Relaxed structures from a DFT study of a regular O atom near the interface of amorphous Al2O3 on amorphous InGa3Zn2O8

They can include metastable forms and reference structures, such as a clean host or a free molecule. Learned potentials proposed many of the starting structures, and made any amorphous part.

A reaction's end (Al52Ga30HIn10O158Zn20, charge +1), relaxed in r2SCAN:
271
Lattice="11 0 0 0 11 0 0 0 25.3497" pbc="T T T"
Ga 8.371 3.871 0.223
O 7.921 9.43 0.195
O 0.277 9.907 0.27
In 2.491 3.878 0.43
O 5.696 7.087 0.569
Zn 3.603 0.664 0.68
Zn 7.638 0.387 0.762
Ga 9.605 9.089 0.934
Ga 5.529 5.069 1.058
O 3.689 5.467 1.117
Ga 3.263 7.303 1.065
O 5.783 3.147 1.228
O 8.917 5.435 1.165
In 10.934 6.164 1.24
O 1.435 7.726 1.206
O 8.975 2.787 1.613
O 2.994 2.28 1.679
Zn 10.922 2.841 1.712
O 3.282 10.077 1.717
O 0.358 0.954 1.774
Zn 1.412 9.828 1.906
O 8.986 10.55 2.146
O 6.279 0.33 2.176
O 0.778 4.448 2.314
O 9.832 7.785 2.327
Ga 6.021 2.054 2.658
O 5.96 5.505 2.834
Zn 8.277 6.396 2.777
O 3.921 7.774 2.76
O 7.183 7.991 2.953
Ga 10.268 0.372 3.201
Zn 8.695 3.65 3.286
Ga 5.591 7.284 3.408
Ga 3.834 9.834 3.443
Ga 2.813 2 3.463
In 7.285 9.985 3.469
O 0.366 9.825 3.609
O 7.276 2.441 3.944
O 4.636 2.518 3.885
O 0.933 6.701 3.856
Zn 4.762 4.555 3.979
Ga 10.701 8.061 3.953
O 2.852 0.32 4.112
Ga 1.246 4.791 4.076
O 9.989 1.872 4.289
O 8.675 5.228 4.303
Zn 2.759 7.12 4.367
O 5.412 9.686 4.367
O 1.744 2.937 4.575
O 3.082 5.206 4.683
O 8.67 10.67 4.91
O 2.954 8.899 5.029
Zn 1.601 10.337 5.142
Ga 8.284 1.506 5.225
O 5.154 7.194 5.208
Ga 5.458 2.413 5.601
O 9.991 7.979 5.614
O 5.884 4.226 5.655
O 0.49 4.685 5.815
Zn 10.67 2.901 5.895
Ga 4.614 8.842 6
O 6.623 1.089 6.092
In 7.793 4.969 6.232
O 8.725 2.842 6.517
In 2.405 3.854 6.546
Zn 4.776 5.834 6.458
Zn 10.729 6.325 6.591
O 4.008 2.42 6.745
In 9.11 9.557 6.697
O 0.528 10.284 6.681
O 4.522 10.442 6.988
O 7.066 9.141 7.177
O 0.936 2.443 7.445
O 1.35 7.051 7.411
Ga 6.301 10.791 7.432
O 9.189 5.708 7.494
O 6.304 5.988 7.665
Zn 1.479 0.563 7.781
O 3.595 5.08 7.761
O 4.205 8.04 7.803
Ga 0.846 8.728 7.759
O 8.82 0.227 8.096
Ga 4.422 1.925 8.462
In 8.039 2.216 8.514
O 10.109 8.806 8.452
O 6.116 1.194 8.691
Zn 2.858 6.694 8.711
Ga 3.845 9.788 8.68
In 6.178 7.815 8.779
O 3.139 0.73 8.898
O 2.006 9.544 8.878
Ga 5.468 4.824 8.987
O 7.14 3.998 9.122
Ga 0.374 2.734 9.224
Zn 8.785 5.129 9.275
O 9.659 3.222 9.545
O 5.518 9.738 9.574
O 0.245 0.867 9.704
O 4.5 3.299 9.67
O 1.614 3.96 9.82
Ga 9.578 10.941 9.803
Ga 9.508 7.905 9.927
O 4.864 6.301 9.973
O 7.782 7.324 9.98
Zn 1.905 0.044 10.374
O 10.063 6.229 10.386
Zn 6.297 0.259 10.567
O 8.204 1.022 10.567
O 2.086 6.935 10.597
Ga 3.078 3.354 10.829
O 9.807 9.479 10.981
In 0.748 5.397 11.199
O 3.027 9.797 11.281
O 2.448 1.749 11.496
In 9.163 2.608 11.684
Zn 7.867 6.316 11.741
Ga 4.46 6.364 11.777
Ga 2.207 8.295 11.872
O 5.315 1.036 12.05
O 3.536 4.68 12.042
O 0.01 3.535 12.065
O 8.209 4.465 12.137
O 6.101 6.905 12.415
Zn 3.678 0.165 12.508
O 10.29 1.05 12.8
Ga 1.064 1.551 12.767
Ga 9.873 9.123 12.843
O 3.504 7.481 12.959
O 8.526 7.846 12.962
O 0.65 8.346 12.982
O 0.679 5.658 13.299
Ga 6.191 1.872 13.396
O 1.968 0.048 13.465
Ga 6.766 8.25 13.534
O 8.037 2.116 13.617
O 5.994 3.683 13.666
Al 0.168 4.072 13.841
Zn 4.111 4.128 13.765
Al 7.836 4.098 13.826
O 6.589 10.046 13.764
O 1.383 2.788 14.033
Al 0.735 7.085 14.271
O 9.73 10.03 14.437
Ga 9.46 0.946 14.572
O 9.549 4.033 14.586
O 7.516 5.613 14.79
Al 3.77 7.516 14.796
O 4.221 5.716 14.999
O 5.534 1.369 15.108
O 5.789 7.626 15.082
O 3.409 9.319 15.073
Al 2.036 10.482 15.108
O 2.123 6.838 15.273
O 10.367 7.296 15.329
Al 6.502 10.854 15.3
O 3.325 3.442 15.509
Al 5.894 5.8 15.613
Al 8.807 6.503 15.711
Al 1.524 2.517 15.806
Al 2.56 5.152 15.846
O 8.093 0.382 15.905
O 10.577 1.913 15.876
O 0.857 4.307 15.862
Al 9.986 9.008 15.944
O 2.342 0.953 16.028
O 0.725 9.664 16.024
O 8.3 8.223 16.078
Al 4.834 2.71 16.154
Al 9.873 3.582 16.369
O 5.863 4.138 16.473
O 5.783 9.823 16.512
Al 6.627 8.225 16.722
Al 4.115 9.377 16.713
O 8.171 2.893 16.947
O 9.06 5.203 16.93
O 4.126 7.666 17.014
O 6.74 6.384 17.174
Al 7.384 4.441 17.351
Al 8.062 1.232 17.462
O 2.665 5.316 17.595
O 4.398 1.962 17.652
O 2.981 10.209 17.655
O 1.645 2.58 17.755
Al 1.224 9.639 17.752
Al 2.777 1.038 17.897
Al 2.954 6.989 18.136
O 10.277 9.135 18.091
O 10.426 3.49 18.186
O 1.494 7.975 18.23
O 6.631 0.653 18.326
Al 1.298 4.348 18.336
O 6.938 8.561 18.449
O 9.454 0.832 18.482
Al 0.023 1.818 18.517
O 0.999 0.226 18.569
O 0.233 5.746 18.61
Al 9.565 5.075 18.935
Al 7.348 6.859 18.912
Al 10.848 7.459 18.941
O 7.603 4.795 19.08
O 9.093 6.884 19.072
Al 5.223 1.592 19.202
Al 6.476 10.098 19.341
Al 9.545 10.258 19.335
O 3.488 0.967 19.666
O 4.842 9.377 19.676
O 3.563 6.81 19.768
O 6.028 2.952 20.136
O 2.007 4.244 20.065
O 6.071 6.472 20.094
O 0.574 1.911 20.235
O 8.042 10.074 20.221
Al 1.089 0.164 20.461
Al 6.256 4.732 20.512
O 5.806 0.497 20.619
Al 5.004 7.849 20.632
O 2.217 9.757 20.6
O 9.873 4.711 20.664
O 0.267 7.529 20.67
Al 3.889 10.513 20.667
Al 3.036 5.512 20.818
O 10.538 10.341 20.759
Al 1.407 3.036 21.239
Al 6.653 1.852 21.47
O 4.475 4.675 21.459
Al 0.127 5.845 21.504
Al 1.81 8.159 21.52
O 6.32 8.563 21.694
O 1.875 6.256 21.911
O 3.678 8.157 21.892
Al 7.689 9.568 21.884
O 8.333 2.359 21.97
O 7.276 4.897 22.039
Al 8.973 4.219 22.138
O 1.105 0.415 22.266
O 2.786 2.452 22.255
O 0.496 3.969 22.391
O 4.012 10.918 22.493
Al 10.72 10.193 22.575
Al 4.214 3.407 22.674
O 9.192 9.07 22.703
O 5.706 2.466 22.847
O 9.88 6.037 22.756
O 7.199 0.099 22.856
Al 2.576 0.825 23.044
O 0.908 8.838 23.037
Al 8.523 1.354 23.449
Al 6.684 5.76 23.463
Al 9.355 7.487 23.519
Al 4.268 7.999 23.496
Al 5.479 10.831 23.533
O 5.1 6.458 23.637
O 10.034 0.492 23.869
O 9.324 3.786 23.941
O 7.684 7.125 24.019
Al 0.091 3.979 24.066
O 5.463 9.176 24.199
O 4.109 3.505 24.439
O 2.154 0.566 24.702
O 2.953 8.025 24.679
Al 5.763 2.598 24.76
O 6.682 4.559 24.842
Al 1.108 8.402 24.785
O 5.165 0.885 24.903
O 7.591 1.929 24.863
O 0.97 5.178 25
H 5.313 6.747 24.975
O 10.334 7.705 24.985
Al 6.751 8.271 25.026
O 0.552 2.608 25.099
Al 0.439 0.764 25.219

A reaction's end (Al52Ga30HIn10O158Zn20, charge +1), relaxed in r2SCAN:
271
Lattice="11 0 0 0 11 0 0 0 25.3497" pbc="T T T"
Ga 8.382 3.914 0.239
O 7.896 9.423 0.22
O 0.275 9.932 0.264
In 2.454 3.789 0.43
O 3.732 5.631 0.647
Zn 7.607 0.374 0.738
Zn 3.614 0.576 0.674
O 5.654 7.326 0.837
Ga 9.599 9.1 0.92
Ga 5.634 5.326 0.974
Ga 3.496 7.764 1.024
O 5.776 3.223 1.214
O 9.018 5.444 1.194
O 1.536 7.789 1.168
In 0.057 6.209 1.253
O 8.965 2.802 1.619
O 3.353 9.875 1.631
O 3.051 2.223 1.662
Zn 10.895 2.858 1.724
O 0.371 0.974 1.779
Zn 1.407 9.799 1.904
O 8.989 10.563 2.143
O 6.269 0.345 2.173
O 0.92 4.409 2.264
O 9.888 7.806 2.311
Ga 6.018 2.092 2.612
O 5.884 5.502 2.809
Zn 8.381 6.416 2.792
O 3.908 7.717 2.854
Ga 10.274 0.375 3.197
O 7.296 7.958 3.188
Zn 8.676 3.637 3.303
Ga 2.831 1.976 3.45
Ga 5.639 7.287 3.401
Ga 3.837 9.748 3.442
In 7.292 10.001 3.465
O 0.375 9.825 3.605
O 0.927 6.668 3.801
O 7.257 2.424 3.947
O 4.637 2.494 3.884
O 2.809 0.243 3.952
Zn 4.777 4.529 3.992
Ga 10.72 8.06 3.956
Ga 1.271 4.753 4.062
O 9.987 1.883 4.279
O 8.681 5.212 4.313
Zn 2.744 7.092 4.41
O 5.416 9.682 4.358
O 1.756 2.889 4.571
O 3.082 5.173 4.679
O 8.691 10.669 4.91
O 2.949 8.886 5.058
Zn 1.614 10.337 5.131
Ga 8.288 1.497 5.225
O 5.152 7.178 5.212
Ga 5.484 2.393 5.588
O 10.04 7.975 5.624
O 5.894 4.212 5.656
O 0.505 4.668 5.792
Zn 10.666 2.895 5.902
Ga 4.633 8.822 6.005
O 6.638 1.069 6.099
In 7.799 4.968 6.239
O 8.727 2.833 6.518
In 2.42 3.834 6.542
Zn 4.789 5.827 6.466
Zn 10.749 6.304 6.595
O 4.022 2.4 6.731
In 9.112 9.543 6.692
O 0.548 10.289 6.671
O 4.533 10.427 6.983
O 7.072 9.125 7.176
O 0.942 2.442 7.445
O 1.375 7.044 7.389
Ga 6.31 10.776 7.447
O 9.21 5.687 7.494
O 6.318 5.975 7.671
Ga 0.861 8.721 7.737
Zn 1.481 0.559 7.788
O 3.601 5.067 7.756
O 4.217 8.028 7.814
O 8.824 0.212 8.099
O 10.125 8.788 8.435
Ga 4.429 1.918 8.454
In 8.046 2.207 8.516
O 6.123 1.191 8.692
Zn 2.868 6.683 8.71
Ga 3.85 9.78 8.677
In 6.187 7.805 8.786
O 3.147 0.723 8.893
O 2.011 9.532 8.874
Ga 5.484 4.812 8.996
O 7.154 3.99 9.132
Ga 0.384 2.732 9.227
Zn 8.798 5.123 9.282
O 9.668 3.214 9.545
O 5.532 9.741 9.563
O 0.254 0.861 9.698
O 4.506 3.29 9.666
O 1.624 3.956 9.82
Ga 9.583 10.941 9.807
Ga 9.526 7.899 9.918
O 4.876 6.289 9.975
O 7.799 7.314 9.974
Zn 1.913 0.037 10.373
O 10.086 6.226 10.375
Zn 6.299 0.261 10.571
O 8.209 1.021 10.568
O 2.105 6.928 10.6
Ga 3.087 3.346 10.829
O 9.817 9.474 10.973
In 0.761 5.391 11.204
O 3.035 9.793 11.28
O 2.449 1.743 11.493
In 9.165 2.611 11.686
Zn 7.864 6.321 11.742
Ga 4.456 6.363 11.777
Ga 2.211 8.294 11.873
O 5.313 1.038 12.049
O 3.538 4.676 12.041
O 0.015 3.534 12.068
O 8.212 4.47 12.133
O 6.098 6.916 12.408
Zn 3.679 0.162 12.513
O 10.289 1.048 12.796
Ga 1.064 1.55 12.766
Ga 9.873 9.124 12.838
O 3.503 7.479 12.963
O 8.522 7.853 12.956
O 0.649 8.345 12.977
O 0.679 5.658 13.299
Ga 6.19 1.875 13.396
O 1.967 0.046 13.465
Ga 6.762 8.255 13.533
O 8.036 2.117 13.613
O 5.995 3.687 13.659
Al 0.171 4.072 13.849
Zn 4.11 4.129 13.768
Al 7.836 4.103 13.823
O 6.583 10.051 13.764
O 1.384 2.784 14.033
Al 0.731 7.086 14.27
O 9.727 10.033 14.432
Ga 9.456 0.948 14.571
O 9.544 4.033 14.585
O 7.513 5.62 14.784
Al 3.767 7.52 14.803
O 4.219 5.718 14.999
O 5.531 1.374 15.108
O 5.786 7.63 15.081
O 3.404 9.323 15.076
Al 2.032 10.485 15.111
O 2.119 6.84 15.273
O 10.362 7.3 15.325
Al 6.497 10.858 15.301
O 3.322 3.444 15.51
Al 5.893 5.803 15.611
Al 8.802 6.507 15.712
Al 1.519 2.518 15.807
O 0.85 4.309 15.85
Al 2.555 5.153 15.844
O 8.089 0.384 15.904
O 10.572 1.915 15.875
Al 9.981 9.012 15.941
O 2.339 0.956 16.031
O 0.717 9.671 16.027
O 8.297 8.228 16.076
Al 4.83 2.713 16.158
Al 9.865 3.584 16.369
O 5.862 4.141 16.47
O 5.777 9.826 16.511
Al 6.624 8.229 16.721
Al 4.109 9.381 16.718
O 8.166 2.894 16.947
O 9.053 5.205 16.927
O 4.115 7.668 17.009
O 6.737 6.388 17.171
Al 7.38 4.443 17.355
Al 8.056 1.233 17.462
O 2.653 5.317 17.592
O 4.395 1.967 17.656
O 2.972 10.213 17.658
O 1.637 2.586 17.756
Al 1.214 9.646 17.757
Al 2.772 1.044 17.902
Al 2.942 6.991 18.131
O 10.27 9.141 18.096
O 10.417 3.494 18.189
O 1.485 7.98 18.228
O 6.626 0.655 18.326
Al 1.288 4.353 18.341
O 6.933 8.564 18.448
O 9.446 0.834 18.485
Al 0.014 1.822 18.52
O 0.991 0.234 18.573
O 0.222 5.75 18.607
Al 9.557 5.08 18.944
Al 7.34 6.86 18.911
Al 10.84 7.463 18.943
O 7.598 4.798 19.082
O 9.085 6.889 19.071
Al 5.22 1.596 19.208
Al 6.471 10.102 19.341
Al 9.532 10.26 19.34
O 3.486 0.971 19.667
O 4.836 9.383 19.667
O 3.552 6.81 19.76
O 6.029 2.952 20.145
O 1.99 4.254 20.066
O 6.057 6.472 20.083
O 0.561 1.92 20.24
O 8.031 10.069 20.229
Al 1.074 0.174 20.468
Al 6.239 4.736 20.521
O 5.802 0.498 20.622
Al 4.992 7.851 20.616
O 2.203 9.771 20.599
O 9.857 4.732 20.679
O 0.26 7.535 20.671
Al 3.879 10.513 20.667
Al 3.023 5.521 20.819
O 10.522 10.351 20.765
Al 1.392 3.049 21.241
O 4.458 4.659 21.436
Al 6.65 1.851 21.482
Al 0.112 5.864 21.521
Al 1.807 8.173 21.521
O 6.31 8.552 21.695
O 1.869 6.271 21.918
O 3.678 8.179 21.868
Al 7.673 9.57 21.895
O 8.323 2.387 21.978
O 7.25 4.926 22.055
O 2.77 2.454 22.25
Al 8.944 4.25 22.152
O 1.085 0.424 22.277
O 0.495 3.991 22.395
O 4.005 10.937 22.49
Al 10.699 10.201 22.579
Al 4.207 3.4 22.659
O 9.174 9.079 22.722
O 7.194 0.125 22.847
O 9.858 6.053 22.777
O 5.7 2.471 22.862
Al 2.564 0.829 23.043
O 0.889 8.852 23.023
Al 8.516 1.391 23.461
Al 6.635 5.821 23.463
Al 4.321 7.995 23.458
Al 5.475 10.85 23.523
O 5.034 6.419 23.616
Al 9.325 7.499 23.556
O 10.02 0.514 23.881
O 9.319 3.789 23.952
Al 0.083 4.002 24.066
O 7.648 7.154 24.066
O 5.472 9.199 24.175
O 4.079 3.492 24.426
O 2.977 8.16 24.6
O 2.153 0.583 24.71
Al 5.735 2.606 24.791
Al 1.128 8.436 24.764
O 5.164 0.881 24.915
O 7.571 1.954 24.873
O 6.721 4.657 24.869
O 1.002 5.175 24.993
H 3.846 5.757 25.02
O 10.354 7.721 24.991
O 0.551 2.623 25.102
Al 6.674 8.264 25.09
Al 0.429 0.774 25.221

A reaction's end (Al52Ga30HIn10O158Zn20, charge +1), relaxed in r2SCAN:
271
Lattice="11 0 0 0 11 0 0 0 25.3497" pbc="T T T"
Ga 8.379 4.107 0.211
O 7.905 9.401 0.261
O 0.298 9.939 0.3
In 2.531 3.939 0.425
O 5.562 7.224 0.649
Zn 3.59 0.727 0.715
Zn 7.634 0.382 0.768
Ga 5.576 5.229 0.973
Ga 3.482 7.379 1.038
Ga 9.614 9.129 0.976
O 3.703 5.504 1.142
O 8.992 5.611 1.148
O 1.562 7.771 1.219
O 5.624 3.159 1.261
In 0.043 6.232 1.311
O 8.954 2.944 1.554
O 2.915 2.32 1.679
Zn 10.898 2.913 1.671
O 3.323 10.113 1.72
O 0.333 1.031 1.759
Zn 1.464 9.757 1.924
O 6.266 0.328 2.173
O 8.994 10.599 2.163
O 0.794 4.477 2.339
O 9.896 7.855 2.367
Ga 6.003 2.067 2.626
O 6.011 5.537 2.801
Zn 8.345 6.459 2.799
O 3.964 7.842 2.808
O 7.25 8.029 3.064
Ga 10.303 0.416 3.184
Zn 8.648 3.703 3.26
Ga 5.641 7.295 3.388
Ga 2.803 2.034 3.465
Ga 3.872 9.872 3.452
In 7.289 10.033 3.49
O 0.399 9.876 3.617
O 7.277 2.44 3.911
O 4.626 2.534 3.884
Zn 4.774 4.566 3.879
O 0.953 6.735 3.856
Ga 10.744 8.117 3.994
O 2.864 0.352 4.107
Ga 1.272 4.821 4.092
O 10.001 1.9 4.278
O 8.705 5.258 4.308
Zn 2.797 7.147 4.327
O 5.426 9.78 4.423
O 1.747 2.958 4.605
O 3.116 5.225 4.667
O 8.668 10.706 4.937
O 2.955 8.922 5.043
Ga 8.303 1.549 5.206
O 5.184 7.234 5.198
Zn 1.629 10.376 5.153
Ga 5.46 2.455 5.58
O 5.896 4.26 5.607
O 10.05 8.023 5.658
O 0.521 4.721 5.834
Zn 10.696 2.929 5.867
Ga 4.613 8.861 5.994
O 6.646 1.163 6.114
In 7.8 5.003 6.216
Zn 4.793 5.839 6.4
O 8.744 2.889 6.494
In 2.426 3.863 6.554
Zn 10.745 6.34 6.612
In 9.124 9.594 6.7
O 0.567 10.311 6.701
O 4.031 2.435 6.757
O 4.524 10.46 7.009
O 7.088 9.176 7.212
O 0.941 2.461 7.444
Ga 6.305 10.822 7.379
O 9.18 5.76 7.493
O 1.341 7.066 7.474
O 6.307 6.007 7.644
O 3.635 5.093 7.747
Zn 1.514 0.599 7.776
O 4.214 8.056 7.794
Ga 0.859 8.757 7.774
O 8.863 0.272 8.068
Ga 4.442 1.916 8.466
In 8.03 2.221 8.466
O 10.117 8.879 8.485
O 6.125 1.164 8.704
Zn 2.896 6.717 8.694
Ga 3.859 9.789 8.694
In 6.183 7.823 8.77
O 3.141 0.746 8.919
Ga 5.448 4.831 8.939
O 2.026 9.537 8.916
O 7.124 3.997 9.088
Ga 0.362 2.739 9.217
Zn 8.773 5.128 9.251
O 9.639 3.22 9.517
O 5.486 9.694 9.643
O 0.248 0.879 9.723
O 4.511 3.299 9.668
O 1.627 3.957 9.792
Ga 9.597 10.919 9.769
Ga 9.509 7.903 9.914
O 4.859 6.301 9.952
O 7.786 7.312 9.976
Zn 1.898 0.045 10.38
O 10.078 6.228 10.359
Zn 6.303 0.224 10.566
O 8.208 0.978 10.557
O 2.132 6.942 10.61
Ga 3.084 3.348 10.812
O 9.806 9.468 10.987
In 0.778 5.414 11.141
O 3.001 9.817 11.328
O 2.454 1.768 11.533
In 9.13 2.572 11.635
Zn 7.849 6.293 11.722
Ga 4.433 6.362 11.747
Ga 2.205 8.301 11.889
O 5.315 1.028 12.043
O 0.001 3.512 11.955
O 3.512 4.68 12.034
O 8.234 4.449 12.138
O 6.083 6.876 12.402
Zn 3.67 0.186 12.52
O 10.289 1.092 12.82
Ga 1.069 1.576 12.793
Ga 9.858 9.089 12.827
O 3.497 7.463 12.965
O 8.511 7.816 12.958
O 0.646 8.327 12.994
O 0.629 5.635 13.265
Ga 6.18 1.868 13.386
O 1.954 0.082 13.493
Ga 6.745 8.229 13.507
O 8.024 2.111 13.616
O 5.985 3.68 13.649
Al 0.059 4.045 13.664
Zn 4.102 4.124 13.75
Al 7.83 4.074 13.818
O 6.578 10.023 13.753
O 1.287 2.853 14.075
Al 0.718 7.045 14.259
O 9.724 10.019 14.407
Ga 9.453 0.939 14.566
O 9.56 4.02 14.586
O 7.513 5.588 14.778
Al 3.749 7.482 14.789
O 4.214 5.69 15.006
O 5.527 1.354 15.098
O 5.771 7.604 15.064
O 3.353 9.284 15.067
Al 1.995 10.468 15.115
O 2.103 6.773 15.264
O 10.353 7.277 15.314
Al 6.496 10.839 15.284
O 3.308 3.41 15.493
Al 5.89 5.772 15.594
Al 8.795 6.483 15.706
Al 1.471 2.487 15.842
O 8.093 0.348 15.894
O 10.563 1.883 15.893
Al 2.57 5.106 15.87
Al 9.963 8.992 15.903
O 2.32 0.93 16.041
O 0.682 9.66 16.043
Al 4.818 2.683 16.149
O 0.871 4.261 16.137
O 8.288 8.209 16.064
Al 9.897 3.57 16.381
O 5.858 4.109 16.459
O 5.754 9.81 16.486
Al 6.603 8.211 16.686
Al 4.085 9.366 16.686
O 8.175 2.858 16.922
O 9.052 5.179 16.916
O 4.117 7.66 17.015
O 6.736 6.369 17.143
Al 7.392 4.401 17.318
Al 8.079 1.201 17.449
O 4.39 1.929 17.648
O 2.711 5.295 17.615
O 2.968 10.175 17.671
O 1.625 2.509 17.808
Al 1.188 9.615 17.772
Al 2.763 1.007 17.915
Al 2.925 6.974 18.106
O 10.264 9.103 18.144
O 10.379 3.447 18.226
Al 1.246 4.329 18.218
O 1.469 7.945 18.21
O 6.638 0.617 18.301
O 6.918 8.543 18.415
O 9.432 0.79 18.519
O 0.981 0.188 18.609
Al 0.007 1.791 18.571
O 0.199 5.726 18.588
Al 7.331 6.835 18.863
Al 10.825 7.429 18.949
O 7.582 4.762 19.046
Al 9.553 5.039 18.969
O 9.062 6.851 19.095
Al 5.225 1.55 19.19
Al 6.5 10.087 19.309
Al 9.533 10.216 19.379
O 3.511 0.914 19.668
O 3.497 6.816 19.761
O 4.927 9.337 19.791
O 1.945 4.233 20.027
O 5.998 6.421 19.999
O 6.037 2.906 20.109
O 0.549 1.878 20.285
O 8.014 9.96 20.258
Al 6.233 4.674 20.425
Al 1.078 0.133 20.489
Al 4.9 7.746 20.548
O 5.836 0.467 20.601
O 2.219 9.725 20.601
O 9.857 4.701 20.704
O 0.268 7.501 20.673
Al 3.888 10.481 20.702
Al 2.983 5.467 20.77
O 10.517 10.329 20.804
Al 1.385 3.045 21.237
O 4.45 4.637 21.37
Al 6.662 1.821 21.466
Al 0.129 5.828 21.54
Al 1.802 8.145 21.531
O 6.575 8.127 21.779
O 7.266 5.04 21.91
O 1.906 6.27 21.911
O 3.739 8.198 21.884
Al 7.726 9.502 21.942
O 8.303 2.395 21.995
O 2.779 2.437 22.237
Al 8.903 4.274 22.172
O 1.131 0.376 22.283
O 0.552 4.037 22.405
O 4.027 10.918 22.505
Al 4.228 3.377 22.612
Al 10.735 10.198 22.621
Al 6.792 6.568 22.669
O 7.194 0.06 22.815
O 5.696 2.427 22.823
O 9.847 6.09 22.758
O 9.229 9.073 22.763
Al 2.585 0.828 23.061
O 0.923 8.824 23.055
O 5.133 6.5 23.356
Al 8.533 1.374 23.469
Al 4.268 8.099 23.519
Al 9.407 7.513 23.623
Al 5.489 10.939 23.57
H 4.808 5.687 23.777
O 10.046 0.506 23.87
O 9.328 3.824 23.936
O 7.696 7.197 24.042
Al 0.1 4.009 24.075
O 5.533 9.215 24.114
O 4.136 3.719 24.339
O 2.159 0.577 24.713
O 2.979 8.062 24.657
Al 5.813 2.722 24.802
Al 1.151 8.431 24.82
O 5.096 0.999 24.896
O 7.563 1.856 24.854
O 6.672 4.512 24.923
O 0.973 5.21 25.016
O 10.398 7.735 25.047
O 0.57 2.633 25.075
Al 6.694 8.241 25.125
Al 0.452 0.796 25.245
